Relaxed structures from a DFT study of the reaction BH3(g) → BH2* + H* (dissociative adsorption; BH2 goes to the Ge atom and H to the Ga atom) at the two atoms of one dimer (bare Ge and bare Ga) on clean Ge(001)-2×1

They can include metastable forms and reference structures, such as a clean host or a free molecule. Learned potentials proposed many of the starting structures, and made any amorphous part.

A slab (BGaGe111H35, net moment 1 μB), relaxed in r2SCAN+rVV10 with the first 64 atoms held:
148
Lattice="16.001 0 0 0 16.001 0 0 0 25" pbc="T T F"
H 2 0.829 6
H 6 0.829 6
H 10.001 0.829 6
H 14.001 0.829 6
H 2 3.171 6
H 6 3.171 6
H 10.001 3.171 6
H 14.001 3.171 6
H 2 4.829 6
H 6 4.829 6
H 10.001 4.829 6
H 14.001 4.829 6
H 2 7.171 6
H 6 7.171 6
H 10.001 7.171 6
H 14.001 7.171 6
H 2 8.83 6
H 6 8.83 6
H 10.001 8.83 6
H 14.001 8.83 6
H 2 11.172 6
H 6 11.172 6
H 10.001 11.172 6
H 14.001 11.172 6
H 2 12.83 6
H 6 12.83 6
H 10.001 12.83 6
H 14.001 12.83 6
H 2 15.172 6
H 6 15.172 6
H 10.001 15.172 6
H 14.001 15.172 6
Ge 2 2 7
Ge 6 2 7
Ge 10.001 2 7
Ge 14.001 2 7
Ge 2 6 7
Ge 6 6 7
Ge 10.001 6 7
Ge 14.001 6 7
Ge 2 10.001 7
Ge 6 10.001 7
Ge 10.001 10.001 7
Ge 14.001 10.001 7
Ge 2 14.001 7
Ge 6 14.001 7
Ge 10.001 14.001 7
Ge 14.001 14.001 7
Ge 0 2 8.414
Ge 4 2 8.414
Ge 8.001 2 8.414
Ge 12.001 2 8.414
Ge 0 6 8.414
Ge 4 6 8.414
Ge 8.001 6 8.414
Ge 12.001 6 8.414
Ge 0 10.001 8.414
Ge 4 10.001 8.414
Ge 8.001 10.001 8.414
Ge 12.001 10.001 8.414
Ge 0 14.001 8.414
Ge 4 14.001 8.414
Ge 8.001 14.001 8.414
Ge 12.001 14.001 8.414
Ge 4.063 0 9.822
Ge 7.989 0 9.826
Ge 12.064 0 9.824
Ge 15.988 0 9.825
Ge 4.016 3.999 9.823
Ge 7.943 3.999 9.825
Ge 12.013 3.997 9.821
Ge 15.945 3.997 9.818
Ge 4.064 8 9.826
Ge 7.986 8.001 9.83
Ge 12.042 8 9.83
Ge 15.983 8.001 9.83
Ge 4.016 12.002 9.823
Ge 7.944 12.002 9.825
Ge 12.014 12.003 9.82
Ge 15.945 12.004 9.818
Ge 2.033 0.001 11.144
Ge 10.035 -0.001 11.149
Ge 1.971 4 11.143
Ge 9.976 4.002 11.149
Ge 2.031 8.001 11.146
Ge 1.971 12.001 11.143
Ge 9.976 11.995 11.148
Ge 10.018 8 11.173
Ge 6.029 0 11.327
Ge 14.031 0 11.33
Ge 5.971 4.002 11.326
Ge 13.977 3.989 11.312
Ge 6.028 8.001 11.336
Ge 14.012 8.001 11.328
Ge 5.971 12 11.325
Ge 13.977 12.013 11.313
Ge 1.999 2.001 12.533
Ge 9.997 2 12.539
Ge 2 5.999 12.533
Ge 9.973 5.993 12.549
Ge 2 10.003 12.535
Ge 2 14 12.531
Ge 9.997 13.997 12.535
Ge 9.973 10.006 12.552
Ge 5.995 2 12.784
Ge 14.003 2.001 12.79
Ge 6.007 5.992 12.792
Ge 14.011 5.983 12.767
Ge 6.007 10.011 12.79
Ge 14.01 10.019 12.766
Ge 5.995 14.002 12.785
Ge 14.003 14.002 12.792
Ge 11.917 1.843 14.135
Ge 3.912 1.874 14.128
Ge 0.088 2.128 14.129
Ge 8.076 2.126 14.129
Ge 0.085 5.865 14.124
Ge 8.087 5.882 14.132
Ge 11.936 5.967 14.11
Ge 3.916 6.13 14.122
Ge 3.918 9.875 14.123
Ge 11.936 10.039 14.112
Ge 0.084 10.134 14.125
Ge 8.085 10.12 14.131
Ge 0.09 13.87 14.128
Ge 8.08 13.877 14.126
Ge 3.911 14.13 14.127
Ge 11.916 14.163 14.133
Ge 0.988 -0.001 14.914
Ge 8.982 0.002 14.914
Ge 10.95 3.918 14.931
Ge 3.014 4.005 14.914
Ge 0.979 8 14.905
Ge 3.014 12 14.914
Ge 10.95 12.088 14.932
Ga 11.138 8.003 15.143
Ge 8.536 8.002 15.259
Ge 3.377 0.002 15.74
Ge 0.622 3.999 15.742
Ge 8.571 3.999 15.746
Ge 3.371 8.002 15.732
Ge 0.622 12 15.742
Ge 8.569 12.004 15.746
Ge 11.373 0.002 15.753
H 11.124 7.995 16.913
B 9.835 8.008 16.998
H 9.567 6.966 17.528
H 9.582 9.061 17.514

A slab (BGaGe111H35, net moment 1 μB), relaxed in r2SCAN+rVV10 with the first 64 atoms held:
148
Lattice="16.001 0 0 0 16.001 0 0 0 25" pbc="T T F"
H 2 0.829 6
H 6 0.829 6
H 10.001 0.829 6
H 14.001 0.829 6
H 2 3.171 6
H 6 3.171 6
H 10.001 3.171 6
H 14.001 3.171 6
H 2 4.829 6
H 6 4.829 6
H 10.001 4.829 6
H 14.001 4.829 6
H 2 7.171 6
H 6 7.171 6
H 10.001 7.171 6
H 14.001 7.171 6
H 2 8.83 6
H 6 8.83 6
H 10.001 8.83 6
H 14.001 8.83 6
H 2 11.172 6
H 6 11.172 6
H 10.001 11.172 6
H 14.001 11.172 6
H 2 12.83 6
H 6 12.83 6
H 10.001 12.83 6
H 14.001 12.83 6
H 2 15.172 6
H 6 15.172 6
H 10.001 15.172 6
H 14.001 15.172 6
Ge 2 2 7
Ge 6 2 7
Ge 10.001 2 7
Ge 14.001 2 7
Ge 2 6 7
Ge 6 6 7
Ge 10.001 6 7
Ge 14.001 6 7
Ge 2 10.001 7
Ge 6 10.001 7
Ge 10.001 10.001 7
Ge 14.001 10.001 7
Ge 2 14.001 7
Ge 6 14.001 7
Ge 10.001 14.001 7
Ge 14.001 14.001 7
Ge 0 2 8.414
Ge 4 2 8.414
Ge 8.001 2 8.414
Ge 12.001 2 8.414
Ge 0 6 8.414
Ge 4 6 8.414
Ge 8.001 6 8.414
Ge 12.001 6 8.414
Ge 0 10.001 8.414
Ge 4 10.001 8.414
Ge 8.001 10.001 8.414
Ge 12.001 10.001 8.414
Ge 0 14.001 8.414
Ge 4 14.001 8.414
Ge 8.001 14.001 8.414
Ge 12.001 14.001 8.414
Ge 4.064 0 9.823
Ge 7.989 0 9.827
Ge 12.064 0 9.825
Ge 15.989 0 9.824
Ge 4.012 3.998 9.821
Ge 7.943 3.999 9.824
Ge 12.015 3.997 9.82
Ge 15.943 3.998 9.819
Ge 4.063 8 9.827
Ge 7.99 8.001 9.83
Ge 12.044 8 9.833
Ge 15.982 8.001 9.828
Ge 4.012 12.002 9.821
Ge 7.944 12.002 9.824
Ge 12.016 12.004 9.819
Ge 15.943 12.004 9.819
Ge 2.033 0.001 11.145
Ge 1.969 4 11.144
Ge 9.978 4.002 11.144
Ge 2.029 8.001 11.146
Ge 1.969 12.001 11.144
Ge 9.979 11.996 11.143
Ge 10.036 -0.001 11.151
Ge 10.02 8 11.179
Ge 6.03 0 11.329
Ge 14.032 0 11.329
Ge 5.968 3.996 11.32
Ge 13.976 3.991 11.315
Ge 6.032 8.001 11.336
Ge 14.015 8.001 11.329
Ge 5.968 12.007 11.32
Ge 13.976 12.011 11.315
Ge 2 2.001 12.535
Ge 9.999 2.003 12.537
Ge 1.996 6 12.533
Ge 1.997 10.002 12.535
Ge 2.001 14.001 12.532
Ge 10 13.994 12.534
Ge 9.98 5.987 12.555
Ge 9.98 10.012 12.557
Ge 5.996 2 12.787
Ge 14.003 2 12.788
Ge 5.992 5.985 12.785
Ge 14.006 5.985 12.771
Ge 5.992 10.017 12.784
Ge 14.006 10.017 12.77
Ge 5.997 14.002 12.788
Ge 14.003 14.003 12.79
Ge 11.918 1.847 14.132
Ge 3.912 1.873 14.13
Ge 0.087 2.128 14.129
Ge 8.081 2.127 14.13
Ge 8.075 5.806 14.117
Ge 0.083 5.866 14.125
Ge 11.937 6.006 14.121
Ge 3.909 6.129 14.125
Ge 3.911 9.875 14.126
Ge 11.937 10 14.122
Ge 0.082 10.134 14.126
Ge 8.074 10.196 14.117
Ge 0.089 13.871 14.128
Ge 8.084 13.875 14.127
Ge 3.911 14.131 14.129
Ge 11.918 14.158 14.13
Ge 0.988 -0.001 14.915
Ge 8.991 0.002 14.909
Ge 10.982 3.935 14.933
Ge 3.011 4.002 14.916
Ge 0.977 8 14.909
Ge 3.011 12.003 14.916
Ge 10.983 12.07 14.935
Ge 8.591 8.002 15.052
Ga 11.182 8.003 15.286
Ge 3.378 0.001 15.742
Ge 11.378 0.002 15.748
Ge 0.62 3.999 15.743
Ge 3.371 8.002 15.737
Ge 0.62 12.001 15.743
Ge 8.594 3.976 15.776
Ge 8.593 12.027 15.777
H 8.479 8 16.819
B 9.78 8 16.949
H 10.008 6.944 17.466
H 10.007 9.054 17.471

A slab (BGaGe111H35, net moment 1 μB), relaxed in r2SCAN+rVV10 with the first 64 atoms held:
148
Lattice="16.001 0 0 0 16.001 0 0 0 25" pbc="T T F"
H 2 0.829 6
H 6 0.829 6
H 10.001 0.829 6
H 14.001 0.829 6
H 2 3.171 6
H 6 3.171 6
H 10.001 3.171 6
H 14.001 3.171 6
H 2 4.829 6
H 6 4.829 6
H 10.001 4.829 6
H 14.001 4.829 6
H 2 7.171 6
H 6 7.171 6
H 10.001 7.171 6
H 14.001 7.171 6
H 2 8.83 6
H 6 8.83 6
H 10.001 8.83 6
H 14.001 8.83 6
H 2 11.172 6
H 6 11.172 6
H 10.001 11.172 6
H 14.001 11.172 6
H 2 12.83 6
H 6 12.83 6
H 10.001 12.83 6
H 14.001 12.83 6
H 2 15.172 6
H 6 15.172 6
H 10.001 15.172 6
H 14.001 15.172 6
Ge 2 2 7
Ge 6 2 7
Ge 10.001 2 7
Ge 14.001 2 7
Ge 2 6 7
Ge 6 6 7
Ge 10.001 6 7
Ge 14.001 6 7
Ge 2 10.001 7
Ge 6 10.001 7
Ge 10.001 10.001 7
Ge 14.001 10.001 7
Ge 2 14.001 7
Ge 6 14.001 7
Ge 10.001 14.001 7
Ge 14.001 14.001 7
Ge 0 2 8.414
Ge 4 2 8.414
Ge 8.001 2 8.414
Ge 12.001 2 8.414
Ge 0 6 8.414
Ge 4 6 8.414
Ge 8.001 6 8.414
Ge 12.001 6 8.414
Ge 0 10.001 8.414
Ge 4 10.001 8.414
Ge 8.001 10.001 8.414
Ge 12.001 10.001 8.414
Ge 0 14.001 8.414
Ge 4 14.001 8.414
Ge 8.001 14.001 8.414
Ge 12.001 14.001 8.414
Ge 4.065 0.001 9.821
Ge 12.068 -0.001 9.824
Ge 15.992 0.003 9.824
Ge 4.011 3.999 9.821
Ge 7.937 4.001 9.824
Ge 12.008 3.998 9.823
Ge 15.944 3.999 9.816
Ge 4.062 8.001 9.822
Ge 7.977 7.998 9.827
Ge 12.044 8.001 9.828
Ge 15.987 8.002 9.823
Ge 4.018 12.003 9.821
Ge 7.96 11.996 9.84
Ge 12.012 11.999 9.827
Ge 15.95 12.008 9.815
Ge 7.992 15.997 9.829
Ge 2.036 0.003 11.144
Ge 1.967 4.001 11.142
Ge 2.03 8.003 11.144
Ge 1.974 12.003 11.142
Ge 9.966 3.978 11.151
Ge 10.013 7.954 11.16
Ge 9.992 11.938 11.192
Ge 10.042 15.97 11.151
Ge 6.029 0.006 11.327
Ge 14.036 0.018 11.327
Ge 5.965 4.005 11.323
Ge 13.977 4 11.307
Ge 6.02 8.004 11.334
Ge 14.02 8.011 11.314
Ge 5.974 12.008 11.323
Ge 13.983 12.027 11.304
Ge 1.999 2.002 12.535
Ge 9.995 1.971 12.533
Ge 1.995 6.001 12.53
Ge 1.988 10.005 12.534
Ge 2.002 14.002 12.53
Ge 9.961 5.962 12.555
Ge 9.936 9.909 12.594
Ge 10.001 13.966 12.559
Ge 14.03 10.032 12.743
Ge 5.994 2.007 12.783
Ge 14 2.02 12.788
Ge 5.994 5.996 12.788
Ge 14.024 6 12.754
Ge 5.985 10.018 12.784
Ge 5.992 14.011 12.785
Ge 14.013 14.023 12.786
Ge 3.912 1.883 14.128
Ge 11.906 1.933 14.119
Ge 0.084 2.144 14.13
Ge 8.075 2.147 14.124
Ge 0.086 5.879 14.122
Ge 8.065 5.916 14.132
Ge 3.908 6.139 14.12
Ge 11.958 6.076 14.099
Ge 3.902 9.882 14.119
Ge 0.077 10.149 14.133
Ge 11.957 10.162 14.063
Ge 0.094 13.885 14.126
Ge 8.072 13.905 14.133
Ge 3.911 14.139 14.13
Ge 8.039 10.12 14.151
Ge 11.95 14.286 14.152
Ge 0.988 0.016 14.914
Ge 8.98 0.033 14.918
Ge 3.011 4.013 14.913
Ge 10.952 4.031 14.9
Ge 0.972 8.015 14.909
Ge 3.007 12.01 14.915
Ge 10.935 12.224 14.876
Ga 10.978 8.042 15.156
Ge 8.532 8.018 15.322
Ge 3.377 0.012 15.742
Ge 0.618 4.013 15.743
Ge 8.575 4.028 15.73
Ge 3.366 8.011 15.733
Ge 0.614 12.016 15.748
Ge 8.567 12.023 15.741
Ge 11.37 0.108 15.765
B 12.262 9.587 16.195
H 13.461 9.626 16.191
H 11.954 8.432 16.624
H 11.651 10.386 16.852

A slab (BGaGe111H35, net moment 1 μB), relaxed in r2SCAN+rVV10 with the first 64 atoms held:
148
Lattice="16.001 0 0 0 16.001 0 0 0 25" pbc="T T F"
H 2 0.829 6
H 6 0.829 6
H 10.001 0.829 6
H 14.001 0.829 6
H 2 3.171 6
H 6 3.171 6
H 10.001 3.171 6
H 14.001 3.171 6
H 2 4.829 6
H 6 4.829 6
H 10.001 4.829 6
H 14.001 4.829 6
H 2 7.171 6
H 6 7.171 6
H 10.001 7.171 6
H 14.001 7.171 6
H 2 8.83 6
H 6 8.83 6
H 10.001 8.83 6
H 14.001 8.83 6
H 2 11.172 6
H 6 11.172 6
H 10.001 11.172 6
H 14.001 11.172 6
H 2 12.83 6
H 6 12.83 6
H 10.001 12.83 6
H 14.001 12.83 6
H 2 15.172 6
H 6 15.172 6
H 10.001 15.172 6
H 14.001 15.172 6
Ge 2 2 7
Ge 6 2 7
Ge 10.001 2 7
Ge 14.001 2 7
Ge 2 6 7
Ge 6 6 7
Ge 10.001 6 7
Ge 14.001 6 7
Ge 2 10.001 7
Ge 6 10.001 7
Ge 10.001 10.001 7
Ge 14.001 10.001 7
Ge 2 14.001 7
Ge 6 14.001 7
Ge 10.001 14.001 7
Ge 14.001 14.001 7
Ge 0 2 8.414
Ge 4 2 8.414
Ge 8.001 2 8.414
Ge 12.001 2 8.414
Ge 0 6 8.414
Ge 4 6 8.414
Ge 8.001 6 8.414
Ge 12.001 6 8.414
Ge 0 10.001 8.414
Ge 4 10.001 8.414
Ge 8.001 10.001 8.414
Ge 12.001 10.001 8.414
Ge 0 14.001 8.414
Ge 4 14.001 8.414
Ge 8.001 14.001 8.414
Ge 12.001 14.001 8.414
Ge 7.984 0.002 9.823
Ge 12.068 0 9.821
Ge 15.99 -0.002 9.82
Ge 4.009 3.997 9.816
Ge 7.955 4.004 9.83
Ge 12.008 4.003 9.83
Ge 15.946 3.996 9.816
Ge 4.063 8.002 9.818
Ge 7.985 7.999 9.832
Ge 12.056 7.998 9.827
Ge 15.989 8.002 9.824
Ge 4.011 12.003 9.82
Ge 7.951 11.998 9.836
Ge 11.998 12 9.837
Ge 15.941 12.004 9.817
Ge 4.058 15.998 9.817
Ge 1.97 3.999 11.143
Ge 2.034 8.003 11.141
Ge 1.967 11.998 11.141
Ge 2.031 15.998 11.142
Ge 10.034 15.993 11.139
Ge 9.977 4.05 11.185
Ge 10.03 8.02 11.162
Ge 9.967 11.959 11.2
Ge 5.969 3.996 11.305
Ge 13.981 3.99 11.309
Ge 6.018 8.016 11.327
Ge 14.029 8.009 11.321
Ge 5.966 11.998 11.316
Ge 13.975 12.01 11.309
Ge 6.021 15.985 11.319
Ge 14.037 15.991 11.323
Ge 2 1.998 12.529
Ge 10.021 2.014 12.522
Ge 2.004 6.001 12.528
Ge 2.004 10 12.536
Ge 1.999 13.999 12.529
Ge 10.003 14.005 12.545
Ge 9.989 6.044 12.607
Ge 9.962 9.961 12.622
Ge 5.958 1.991 12.756
Ge 14.023 1.99 12.774
Ge 5.972 5.984 12.752
Ge 14.03 5.989 12.75
Ge 6.016 10.023 12.788
Ge 14.006 10.023 12.764
Ge 5.99 13.992 12.785
Ge 14.001 13.997 12.791
Ge 11.944 1.799 14.114
Ge 3.902 1.87 14.132
Ge 8.054 1.995 14.065
Ge 0.094 2.126 14.127
Ge 0.092 5.873 14.112
Ge 3.914 6.136 14.119
Ge 8.016 6.104 14.101
Ge 11.996 6.122 14.131
Ge 3.928 9.87 14.116
Ge 11.965 9.949 14.146
Ge 0.08 10.135 14.116
Ge 8.07 13.828 14.134
Ge 0.088 13.867 14.126
Ge 3.907 14.124 14.126
Ge 11.919 14.134 14.14
Ge 8.06 10.035 14.164
Ge 11.17 3.97 14.84
Ge 3.015 4.009 14.908
Ge 0.981 8.007 14.902
Ge 3.014 11.989 14.91
Ge 10.971 12.028 14.902
Ge 9.003 15.923 14.938
Ge 0.988 15.995 14.913
Ge 8.735 4.034 15.246
Ga 11.228 8.036 15.526
Ge 8.109 8.041 15.596
Ge 0.621 4.006 15.734
Ge 3.38 8.006 15.734
Ge 0.622 11.995 15.738
Ge 8.596 11.954 15.726
Ge 3.379 15.994 15.743
Ge 11.401 15.985 15.766
H 6.7 8.017 16.248
B 9.726 7.951 16.907
H 9.715 6.883 17.464
H 9.715 8.952 17.577

A slab (BGaGe111H35, net moment 1 μB), relaxed in r2SCAN+rVV10 with the first 64 atoms held:
148
Lattice="16.001 0 0 0 16.001 0 0 0 25" pbc="T T F"
H 2 0.829 6
H 6 0.829 6
H 10.001 0.829 6
H 14.001 0.829 6
H 2 3.171 6
H 6 3.171 6
H 10.001 3.171 6
H 14.001 3.171 6
H 2 4.829 6
H 6 4.829 6
H 10.001 4.829 6
H 14.001 4.829 6
H 2 7.171 6
H 6 7.171 6
H 10.001 7.171 6
H 14.001 7.171 6
H 2 8.83 6
H 6 8.83 6
H 10.001 8.83 6
H 14.001 8.83 6
H 2 11.172 6
H 6 11.172 6
H 10.001 11.172 6
H 14.001 11.172 6
H 2 12.83 6
H 6 12.83 6
H 10.001 12.83 6
H 14.001 12.83 6
H 2 15.172 6
H 6 15.172 6
H 10.001 15.172 6
H 14.001 15.172 6
Ge 2 2 7
Ge 6 2 7
Ge 10.001 2 7
Ge 14.001 2 7
Ge 2 6 7
Ge 6 6 7
Ge 10.001 6 7
Ge 14.001 6 7
Ge 2 10.001 7
Ge 6 10.001 7
Ge 10.001 10.001 7
Ge 14.001 10.001 7
Ge 2 14.001 7
Ge 6 14.001 7
Ge 10.001 14.001 7
Ge 14.001 14.001 7
Ge 0 2 8.414
Ge 4 2 8.414
Ge 8.001 2 8.414
Ge 12.001 2 8.414
Ge 0 6 8.414
Ge 4 6 8.414
Ge 8.001 6 8.414
Ge 12.001 6 8.414
Ge 0 10.001 8.414
Ge 4 10.001 8.414
Ge 8.001 10.001 8.414
Ge 12.001 10.001 8.414
Ge 0 14.001 8.414
Ge 4 14.001 8.414
Ge 8.001 14.001 8.414
Ge 12.001 14.001 8.414
Ge 4.063 0 9.822
Ge 4.022 4.001 9.821
Ge 7.955 4.007 9.833
Ge 12.017 4 9.822
Ge 15.951 4 9.816
Ge 4.063 8 9.823
Ge 7.978 7.992 9.824
Ge 12.039 8.002 9.829
Ge 15.988 7.997 9.822
Ge 4.014 12 9.819
Ge 7.94 12.008 9.824
Ge 12.006 12.005 9.828
Ge 15.959 12.007 9.802
Ge 7.994 15.997 9.834
Ge 12.052 15.997 9.83
Ge 15.98 15.996 9.833
Ge 2.031 -0.001 11.144
Ge 1.977 4.001 11.139
Ge 2.031 8.002 11.144
Ge 1.971 11.998 11.141
Ge 9.992 4.039 11.166
Ge 10.008 7.999 11.162
Ge 9.964 12.003 11.162
Ge 10.035 15.975 11.18
Ge 6.029 -0.001 11.329
Ge 5.975 4.014 11.326
Ge 13.983 3.998 11.308
Ge 6.022 7.998 11.332
Ge 14.02 7.99 11.31
Ge 5.963 11.994 11.319
Ge 14.001 12.006 11.28
Ge 14.012 15.98 11.344
Ge 2.003 2.002 12.528
Ge 9.984 2.007 12.519
Ge 2.008 5.999 12.529
Ge 1.979 10.002 12.537
Ge 9.853 10.004 12.524
Ge 2.005 13.997 12.529
Ge 9.996 6.016 12.591
Ge 10.027 13.998 12.614
Ge 14.04 10.016 12.716
Ge 5.989 2.011 12.775
Ge 14.031 2.002 12.77
Ge 6.019 5.999 12.802
Ge 14.017 5.988 12.774
Ge 5.988 10.005 12.784
Ge 5.992 13.992 12.778
Ge 14.017 13.963 12.804
Ge 11.886 10.152 13.851
Ge 3.912 1.879 14.123
Ge 11.934 1.946 14.084
Ge 0.097 2.128 14.129
Ge 8.071 2.164 14.111
Ge 0.094 5.865 14.115
Ge 8.102 5.935 14.15
Ge 3.921 6.138 14.123
Ge 3.902 9.873 14.114
Ge 0.066 10.134 14.14
Ge 8.049 13.788 14.138
Ge 0.101 13.855 14.131
Ge 3.913 14.125 14.123
Ge 11.987 6.074 14.19
Ge 8.036 10.11 14.155
Ge 11.947 13.819 14.187
Ge 3.017 4.011 14.911
Ge 10.944 4.01 14.942
Ge 0.973 7.999 14.906
Ge 3.011 11.997 14.916
Ge 0.988 15.993 14.907
Ge 8.815 15.97 14.858
Ga 11.052 8.179 15.09
Ge 8.598 8.032 15.323
Ge 11.245 15.928 15.31
Ge 11.056 11.932 15.502
Ge 3.376 0.001 15.729
Ge 0.623 4.003 15.741
Ge 8.559 4.024 15.747
Ge 3.364 8.008 15.732
Ge 0.619 11.997 15.757
Ge 8.513 11.96 15.787
B 12.052 10.209 16.054
H 13.231 10.154 16.244
H 8.11 8.025 16.782
H 11.316 9.518 16.751
